Relaxed structures from a DFT study of Ga on As's site at the Ga core of the 30° Shockley partial in GaAs (F-43m)

They can include metastable forms and reference structures, such as a clean host or a free molecule. Learned potentials proposed many of the starting structures, and made any amorphous part.

The defect in the perfect supercell (As287Ga289, charge +1, net moment 1 μB), relaxed in r2SCAN:
576
Lattice="20.8284 -19.6372 0 20.8284 19.6372 0 0 0 16.0337" pbc="T T T"
Ga 23.145 -16.365 -0.001
As 23.141 -13.911 0
Ga 18.513 -13.094 -0.001
Ga 25.455 -13.093 0.002
As 18.511 -10.638 0
As 25.45 -10.639 0.003
Ga 13.885 -9.821 -0.001
Ga 20.826 -9.819 0.001
Ga 27.762 -9.821 0.008
As 13.885 -7.365 -0.001
As 20.824 -7.364 0.002
As 27.756 -7.369 0.008
Ga 9.258 -6.548 -0.002
Ga 16.198 -6.546 0
Ga 23.138 -6.546 0.003
Ga 30.062 -6.541 0.022
As 9.259 -4.092 -0.001
As 16.199 -4.091 0.001
As 23.139 -4.091 0.002
As 30.049 -4.09 0.036
Ga 32.385 -3.361 0.028
Ga 11.572 -3.274 0
Ga 18.512 -3.272 0.002
Ga 25.453 -3.273 0.003
As 11.572 -0.817 0
As 18.513 -0.816 0.002
As 25.455 -0.819 0.002
Ga 6.945 0 -0.001
Ga 13.886 0 0.001
Ga 20.827 0.001 0.002
Ga 27.769 -0.004 0.001
As 6.944 2.455 0.001
As 13.886 2.458 0.002
As 20.828 2.456 0.001
As 27.771 2.451 0
Ga 9.257 3.272 0.002
Ga 16.199 3.274 0.001
Ga 23.142 3.273 0.001
As 9.255 5.729 0.003
As 16.201 5.733 0.002
As 23.143 5.728 0
Ga 11.569 6.542 0.004
Ga 18.517 6.548 0
Ga 25.457 6.545 -0.001
As 11.567 9.006 0.009
As 18.517 9.003 0
Ga 13.882 9.806 0.006
Ga 20.832 9.821 -0.002
As 13.891 12.283 0.026
Ga 19.671 -16.365 2.002
As 19.67 -13.911 2.003
As 26.612 -13.91 2.006
Ga 15.042 -13.095 2.002
Ga 21.984 -13.092 2.005
As 15.042 -10.639 2.003
As 21.981 -10.638 2.006
As 28.924 -10.638 2.009
Ga 10.415 -9.822 2.002
Ga 17.355 -9.82 2.004
Ga 24.294 -9.82 2.008
Ga 31.235 -9.817 2.016
As 10.415 -7.366 2.002
As 17.355 -7.364 2.005
As 24.291 -7.366 2.009
As 31.237 -7.363 2.013
Ga 12.729 -6.547 2.003
Ga 19.668 -6.545 2.006
Ga 26.602 -6.547 2.013
Ga 33.549 -6.541 2.033
As 5.789 -4.092 2.001
As 12.729 -4.091 2.004
As 19.668 -4.09 2.006
As 26.588 -4.094 2.019
As 33.547 -4.091 2.048
Ga 8.103 -3.274 2.003
Ga 15.042 -3.273 2.005
Ga 21.981 -3.272 2.007
Ga 28.893 -3.275 2.033
Ga 35.863 -3.276 1.994
As 1.159 -0.817 2.001
As 8.102 -0.819 2.003
As 15.043 -0.816 2.005
As 21.983 -0.817 2.006
As 28.924 -0.822 2.008
As 35.871 -0.822 1.998
Ga 3.474 0.001 2.002
Ga 10.415 -0.001 2.005
Ga 17.356 0.002 2.005
Ga 24.297 0 2.006
Ga 31.241 -0.015 2
Ga 38.184 -0.001 2
As 31.244 2.445 1.999
As 3.472 2.454 2.003
As 10.414 2.456 2.006
As 17.357 2.458 2.005
As 24.299 2.454 2.005
As 38.186 2.453 2.001
Ga 5.786 3.272 2.005
Ga 12.727 3.272 2.006
Ga 19.672 3.274 2.005
Ga 26.613 3.272 2.003
Ga 33.557 3.266 1.999
As 12.728 5.73 2.008
As 19.672 5.729 2.005
As 26.614 5.726 2.003
As 33.557 5.722 2
Ga 8.097 6.545 2.009
Ga 15.041 6.544 2.005
Ga 21.987 6.547 2.004
Ga 28.928 6.542 2.001
As 15.046 9.004 2.012
As 21.987 9.001 2.003
As 28.93 8.997 2.002
Ga 17.361 9.822 2.003
Ga 24.302 9.819 2.002
As 17.36 12.276 2.003
As 24.302 12.273 2.001
Ga 19.675 13.093 2.001
Ga 26.617 13.09 2.002
As 19.674 15.547 1.998
Ga 21.991 16.367 1.998
As 20.829 -17.182 4.006
Ga 23.143 -16.364 4.008
As 16.2 -13.911 4.006
As 23.142 -13.91 4.008
Ga 18.514 -13.092 4.007
Ga 25.455 -13.092 4.01
As 11.572 -10.639 4.006
As 18.512 -10.637 4.008
As 25.453 -10.638 4.011
Ga 13.885 -9.82 4.007
Ga 20.825 -9.819 4.01
Ga 27.766 -9.819 4.013
As 13.885 -7.365 4.008
As 20.823 -7.364 4.011
As 27.765 -7.365 4.014
Ga 9.258 -6.548 4.007
Ga 16.198 -6.545 4.009
Ga 23.136 -6.546 4.013
Ga 30.078 -6.546 4.018
As 9.26 -4.093 4.006
As 16.198 -4.09 4.009
As 23.129 -4.092 4.016
As 30.076 -4.092 4.021
As 37.032 -4.091 3.996
Ga 4.633 -3.273 4.004
Ga 11.572 -3.274 4.008
Ga 18.512 -3.271 4.011
Ga 25.438 -3.271 4.021
Ga 32.388 -3.273 4.036
As 4.631 -0.819 4.006
As 11.572 -0.818 4.009
As 18.512 -0.815 4.011
As 25.453 -0.818 4.012
As 32.399 -0.82 4.008
As 39.344 -0.818 4.003
Ga 0.002 0.001 4.005
Ga 6.945 -0.001 4.008
Ga 13.885 0 4.009
Ga 20.827 0.002 4.01
Ga 27.766 0.001 4.011
Ga 34.714 -0.002 4.003
As 6.943 2.454 4.009
As 13.885 2.457 4.01
As 20.827 2.456 4.01
As 27.77 2.454 4.008
As 34.715 2.452 4.004
Ga 9.256 3.272 4.01
Ga 16.199 3.274 4.009
Ga 23.142 3.274 4.009
Ga 30.084 3.268 4.005
Ga 37.029 3.272 4.005
As 9.256 5.727 4.011
As 16.2 5.731 4.011
As 23.142 5.728 4.008
As 30.087 5.724 4.004
Ga 11.568 6.545 4.013
Ga 18.515 6.547 4.008
Ga 25.457 6.545 4.007
Ga 32.4 6.542 4.005
As 11.57 9 4.014
As 18.516 9.002 4.008
As 25.458 8.999 4.006
Ga 13.884 9.816 4.017
Ga 20.831 9.82 4.006
Ga 27.772 9.816 4.006
As 13.89 12.267 4.021
As 20.831 12.274 4.005
As 27.773 12.271 4.006
Ga 16.202 13.093 4.008
Ga 23.146 13.092 4.005
As 23.146 15.546 4.003
Ga 18.517 16.366 4.001
Ga 19.672 -16.363 6.01
As 19.671 -13.909 6.011
As 26.613 -13.91 6.014
Ga 15.043 -13.091 6.01
Ga 21.985 -13.091 6.013
As 15.042 -10.637 6.011
As 21.983 -10.636 6.014
As 28.926 -10.637 6.016
Ga 10.415 -9.821 6.01
Ga 17.356 -9.818 6.012
Ga 24.296 -9.818 6.015
As 10.415 -7.366 6.011
As 17.355 -7.363 6.014
As 24.295 -7.364 6.016
As 31.241 -7.364 6.018
Ga 12.729 -6.547 6.012
Ga 19.668 -6.544 6.015
Ga 26.608 -6.546 6.018
Ga 33.555 -6.548 6.02
As 5.79 -4.093 6.008
As 12.729 -4.091 6.012
As 19.665 -4.089 6.017
As 26.605 -4.091 6.019
As 33.564 -4.095 6.013
Ga 8.104 -3.274 6.01
Ga 15.042 -3.272 6.014
Ga 21.977 -3.27 6.019
Ga 28.917 -3.273 6.021
Ga 35.876 -3.271 6
As 1.16 -0.817 6.008
As 8.102 -0.819 6.011
As 15.042 -0.816 6.014
As 21.983 -0.816 6.016
As 28.926 -0.819 6.014
As 35.874 -0.818 6.006
Ga 3.475 0.001 6.01
Ga 10.415 -0.001 6.013
Ga 17.355 0.003 6.015
Ga 24.296 0.002 6.015
Ga 31.238 0.005 6.008
Ga 38.188 0.001 6.007
As 3.473 2.455 6.011
As 10.414 2.454 6.014
As 17.355 2.46 6.015
As 24.298 2.456 6.014
As 31.243 2.457 6.01
As 38.187 2.455 6.009
Ga 5.786 3.273 6.013
Ga 12.727 3.273 6.015
Ga 19.671 3.275 6.014
Ga 26.612 3.273 6.013
Ga 33.558 3.273 6.008
As 12.728 5.728 6.016
As 19.671 5.73 6.013
As 26.614 5.727 6.011
As 33.558 5.727 6.01
Ga 8.098 6.546 6.015
Ga 15.042 6.545 6.016
Ga 21.986 6.547 6.012
Ga 28.928 6.543 6.01
As 15.046 8.999 6.017
As 21.987 9.001 6.011
As 28.93 8.998 6.01
Ga 10.411 9.819 6.017
Ga 17.359 9.819 6.012
Ga 24.302 9.818 6.011
As 17.361 12.274 6.01
As 24.302 12.272 6.009
Ga 19.676 13.093 6.009
Ga 26.617 13.09 6.01
As 19.679 15.546 6.002
Ga 21.992 16.366 6.006
As 20.831 -17.181 8.014
Ga 23.145 -16.363 8.015
As 16.201 -13.909 8.014
As 23.143 -13.909 8.016
Ga 18.515 -13.09 8.015
Ga 25.456 -13.09 8.017
As 11.572 -10.638 8.015
As 18.513 -10.636 8.017
As 25.455 -10.636 8.019
Ga 13.886 -9.819 8.015
Ga 20.827 -9.817 8.018
Ga 27.768 -9.817 8.019
As 13.885 -7.364 8.017
As 20.826 -7.362 8.019
As 27.768 -7.363 8.021
Ga 9.259 -6.548 8.015
Ga 16.198 -6.545 8.018
Ga 23.139 -6.545 8.02
Ga 30.081 -6.545 8.019
As 9.259 -4.092 8.015
As 16.197 -4.089 8.019
As 23.138 -4.09 8.021
As 30.084 -4.09 8.021
As 37.041 -4.09 7.997
Ga 4.637 -3.272 8.012
Ga 11.572 -3.273 8.017
Ga 18.51 -3.27 8.02
Ga 25.451 -3.271 8.022
Ga 32.394 -3.265 7.991
As 4.632 -0.818 8.014
As 11.572 -0.818 8.017
As 18.512 -0.815 8.019
As 25.454 -0.817 8.02
As 32.402 -0.814 8.009
As 39.347 -0.816 8.01
Ga 0.005 0.002 8.012
Ga 6.946 0 8.015
Ga 13.885 0.001 8.019
Ga 20.827 0.003 8.02
Ga 27.767 0.001 8.017
Ga 34.718 0.002 8.009
As 6.944 2.455 8.017
As 13.885 2.457 8.019
As 20.828 2.457 8.018
As 27.77 2.455 8.017
As 34.716 2.456 8.011
Ga 9.257 3.273 8.017
Ga 16.198 3.276 8.021
Ga 23.142 3.274 8.018
Ga 30.083 3.274 8.013
Ga 37.03 3.275 8.012
As 9.256 5.728 8.018
As 16.2 5.734 8.022
As 23.143 5.729 8.017
As 30.086 5.728 8.015
Ga 11.569 6.547 8.018
Ga 18.515 6.547 8.018
Ga 25.458 6.546 8.016
Ga 32.4 6.545 8.014
As 11.571 9.002 8.02
As 18.516 9.002 8.016
As 25.458 9 8.015
Ga 13.884 9.819 8.018
Ga 20.832 9.819 8.015
Ga 27.773 9.816 8.015
As 13.891 12.271 8.019
As 20.832 12.273 8.013
As 27.773 12.271 8.014
Ga 16.204 13.093 8.012
Ga 23.148 13.092 8.013
As 23.153 15.546 8.007
Ga 18.525 16.367 8.005
Ga 19.674 -16.362 10.017
As 19.672 -13.908 10.019
As 26.614 -13.908 10.021
Ga 15.044 -13.091 10.018
Ga 21.986 -13.089 10.02
As 15.043 -10.636 10.02
As 21.985 -10.635 10.022
As 28.926 -10.635 10.023
Ga 10.415 -9.821 10.02
Ga 17.357 -9.818 10.02
Ga 24.298 -9.817 10.022
Ga 31.238 -9.815 10.019
As 10.415 -7.365 10.02
As 17.355 -7.363 10.022
As 24.297 -7.363 10.024
As 31.241 -7.36 10.023
Ga 12.728 -6.547 10.021
Ga 19.669 -6.544 10.023
Ga 26.61 -6.544 10.024
Ga 33.553 -6.539 10.013
As 5.789 -4.092 10.018
As 12.728 -4.091 10.021
As 19.669 -4.089 10.024
As 26.611 -4.091 10.027
As 33.568 -4.087 9.972
Ga 8.103 -3.273 10.02
Ga 15.041 -3.272 10.023
Ga 21.982 -3.271 10.025
Ga 28.926 -3.271 10.023
Ga 35.884 -3.27 9.996
As 1.164 -0.816 10.015
As 8.102 -0.818 10.02
As 15.042 -0.816 10.023
As 21.984 -0.817 10.024
As 28.929 -0.818 10.023
As 35.876 -0.816 10.012
Ga 3.477 0.003 10.018
Ga 10.415 0 10.021
Ga 17.356 0.002 10.024
Ga 24.298 0.001 10.025
Ga 31.24 0.003 10.009
Ga 38.19 0.003 10.012
As 3.474 2.457 10.019
As 10.415 2.457 10.022
As 17.357 2.459 10.024
As 24.299 2.455 10.022
As 31.244 2.458 10.019
As 38.189 2.457 10.016
Ga 5.788 3.274 10.02
Ga 12.728 3.274 10.024
Ga 19.672 3.275 10.023
Ga 26.613 3.273 10.022
Ga 33.559 3.273 10.015
As 12.728 5.732 10.024
As 19.672 5.73 10.022
As 26.614 5.727 10.021
As 33.558 5.728 10.018
Ga 8.098 6.547 10.021
Ga 15.04 6.549 10.028
Ga 21.987 6.547 10.021
Ga 28.929 6.543 10.021
As 15.044 9.012 10.025
As 21.988 9.001 10.02
As 28.93 8.998 10.02
Ga 17.362 9.821 10.021
Ga 24.302 9.819 10.019
As 17.362 12.274 10.016
As 24.303 12.273 10.018
Ga 19.678 13.093 10.017
Ga 26.617 13.091 10.019
As 19.694 15.546 10.001
Ga 22.004 16.368 10.011
As 20.832 -17.179 12.022
Ga 23.147 -16.361 12.023
As 16.201 -13.908 12.022
As 23.144 -13.907 12.025
Ga 18.515 -13.091 12.023
Ga 25.458 -13.089 12.025
As 11.572 -10.639 12.024
As 18.513 -10.636 12.025
As 25.455 -10.635 12.027
Ga 13.885 -9.82 12.024
Ga 20.827 -9.818 12.026
Ga 27.768 -9.816 12.025
As 13.885 -7.365 12.025
As 20.826 -7.363 12.027
As 27.767 -7.361 12.029
Ga 9.258 -6.547 12.024
Ga 16.198 -6.546 12.026
Ga 23.139 -6.545 12.028
Ga 30.079 -6.535 12.021
As 9.259 -4.092 12.024
As 16.198 -4.09 12.026
As 23.14 -4.09 12.029
As 30.102 -4.083 12.03
As 37.07 -4.086 11.985
Ga 4.634 -3.272 12.023
Ga 11.572 -3.273 12.025
Ga 18.512 -3.271 12.028
Ga 25.454 -3.272 12.031
Ga 32.443 -3.287 11.977
As 4.632 -0.817 12.023
As 11.572 -0.817 12.026
As 18.513 -0.816 12.027
As 25.456 -0.818 12.028
As 32.404 -0.82 12.015
As 39.351 -0.813 12.015
Ga 0.01 0.005 12.019
Ga 6.946 0.001 12.024
Ga 13.885 0.001 12.027
Ga 20.827 0.002 12.028
Ga 27.771 -0.001 12.029
Ga 34.717 0.002 12.016
As 6.944 2.457 12.025
As 13.886 2.458 12.027
As 20.828 2.456 12.027
As 27.771 2.453 12.026
As 34.716 2.457 12.02
Ga 9.258 3.273 12.026
Ga 16.199 3.275 12.028
Ga 23.143 3.274 12.027
Ga 30.086 3.266 12.026
Ga 37.031 3.274 12.019
As 9.257 5.732 12.027
As 16.201 5.734 12.028
As 23.143 5.728 12.025
As 30.087 5.722 12.025
Ga 11.57 6.546 12.028
Ga 18.517 6.549 12.027
Ga 25.458 6.545 12.025
Ga 32.4 6.542 12.023
As 11.568 9.011 12.028
As 18.517 9.003 12.025
As 25.458 9 12.024
Ga 13.881 9.82 12.034
Ga 20.832 9.821 12.024
Ga 27.772 9.817 12.024
As 13.885 12.304 12.031
As 20.833 12.275 12.022
As 27.773 12.272 12.023
Ga 16.213 13.099 12.021
Ga 23.148 13.093 12.022
As 23.148 15.547 12.021
Ga 18.552 16.372 12.003
Ga 19.677 -16.362 14.027
As 19.671 -13.908 14.028
As 26.613 -13.908 14.031
Ga 15.043 -13.095 14.027
Ga 21.987 -13.091 14.029
As 15.042 -10.639 14.028
As 21.983 -10.636 14.03
As 28.919 -10.634 14.034
Ga 10.415 -9.821 14.028
Ga 17.356 -9.82 14.029
Ga 24.297 -9.818 14.032
As 10.415 -7.366 14.028
As 17.355 -7.364 14.03
As 24.296 -7.364 14.032
As 31.218 -7.356 14.041
Ga 12.728 -6.547 14.029
Ga 19.669 -6.545 14.031
Ga 26.609 -6.544 14.034
As 5.789 -4.091 14.027
As 12.729 -4.091 14.029
As 19.668 -4.09 14.031
As 26.615 -4.091 14.033
Ga 33.544 -4.04 14.043
Ga 8.103 -3.273 14.028
Ga 15.042 -3.273 14.03
Ga 21.982 -3.272 14.032
Ga 28.935 -3.277 14.039
Ga 35.895 -3.281 13.964
As 1.16 -0.817 14.025
As 8.102 -0.818 14.029
As 15.043 -0.816 14.031
As 21.984 -0.818 14.031
As 28.929 -0.823 14.031
As 35.878 -0.816 14.018
Ga 3.477 0.001 14.027
Ga 10.416 0 14.03
Ga 17.356 0.001 14.031
Ga 24.298 0 14.032
Ga 31.249 -0.021 14.033
Ga 38.199 0.005 14.02
As 31.246 2.441 14.028
As 3.473 2.456 14.028
As 10.415 2.457 14.031
As 17.357 2.458 14.031
As 24.299 2.454 14.03
As 38.188 2.46 14.025
Ga 5.788 3.273 14.029
Ga 12.728 3.273 14.031
Ga 19.672 3.275 14.031
Ga 26.613 3.272 14.03
Ga 33.557 3.266 14.026
As 12.728 5.734 14.033
As 19.673 5.729 14.03
As 26.614 5.726 14.029
As 33.557 5.723 14.027
Ga 8.1 6.543 14.032
Ga 15.042 6.547 14.032
Ga 21.987 6.547 14.029
Ga 28.928 6.542 14.028
As 15.045 9.012 14.033
As 21.988 9.002 14.028
As 28.929 8.998 14.028
Ga 10.408 9.804 14.037
Ga 17.364 9.824 14.03
Ga 24.302 9.819 14.028
As 17.361 12.279 14.027
As 24.302 12.274 14.027
Ga 19.678 13.094 14.025
Ga 26.617 13.091 14.027
As 19.676 15.549 14.022
Ga 21.993 16.367 14.025
Ga 33.54 -6.609 14.06
As 20.829 -17.182 16.032
As 16.198 -13.914 16.031
As 11.572 -10.64 16.031
As 37.02 -4.082 16.013
Ga 4.633 -3.272 16.031
As 32.4 -0.863 16.031
As 4.631 -0.818 16.032
As 39.343 -0.817 16.028
Ga 0.005 0.001 16.03
Ga 34.706 -0.02 16.026
As 34.712 2.442 16.028
Ga 30.086 3.265 16.031
Ga 37.027 3.266 16.031
As 30.087 5.722 16.031
Ga 32.4 6.541 16.031
As 25.458 9 16.032
Ga 27.772 9.816 16.032
As 20.831 12.275 16.031
As 27.773 12.271 16.031
Ga 16.21 13.102 16.032
Ga 23.146 13.092 16.031
As 23.147 15.546 16.029
Ga 18.52 16.368 16.025
